Relaxed point defects in LaNi2Pt3 (P6/mmm)

Each is one defect in a periodic cell, named by the atoms that it adds and removes. Nearby atoms may have rearranged, and its site needn't be the most stable one. Unless it was free, the lattice is the bulk crystal's, which may come from another functional.

One Ni vacancy (La8Ni15Pt24, net moment 1.6 μB), relaxed in r2SCAN:
47
Lattice="-2.6824 4.646 -8.1012 -2.6824 4.646 8.1012 10.7295 0 0" pbc="T T T"
Pt -0.003 4.648 -6.086
Pt 5.37 4.646 -6.089
Ni 0 3.097 -4.055
Ni 5.364 3.097 -4.051
La 8.038 4.641 -4.051
La 2.693 4.652 -4.057
Ni 0.001 6.195 -4.051
Ni 5.368 6.197 -4.059
Pt -1.326 2.332 -2.025
Pt 1.326 2.33 -2.034
Pt 4.017 2.331 -2.021
Pt 6.709 2.327 -2.013
Pt -0.002 4.629 -2.034
Pt 5.364 4.648 -2.03
Pt -4.024 6.969 -2.022
Pt -1.341 6.965 -2.015
Pt 1.345 6.959 -2.021
Pt 4.025 6.967 -2.03
La 5.365 0 0
La 0.001 0.088 0
Ni 2.671 1.562 0
Ni 8.059 1.556 0
Ni 5.356 3.124 0
La -2.605 4.603 0
La 2.6 4.598 0
Ni 0.006 6.178 0
Ni 5.354 6.189 0
Ni -2.701 7.733 0
Ni 2.701 7.722 0
Pt -1.326 2.332 2.025
Pt 1.326 2.33 2.034
Pt 4.017 2.331 2.021
Pt 6.709 2.327 2.013
Pt -0.002 4.629 2.034
Pt 5.364 4.648 2.03
Pt -4.024 6.969 2.022
Pt -1.341 6.965 2.015
Pt 1.345 6.959 2.021
Pt 4.025 6.967 2.03
Ni 0 3.097 4.055
Ni 5.364 3.097 4.051
La 8.038 4.641 4.051
La 2.693 4.652 4.057
Ni 0.001 6.195 4.051
Ni 5.368 6.197 4.059
Pt -0.003 4.648 6.086
Pt 5.37 4.646 6.089
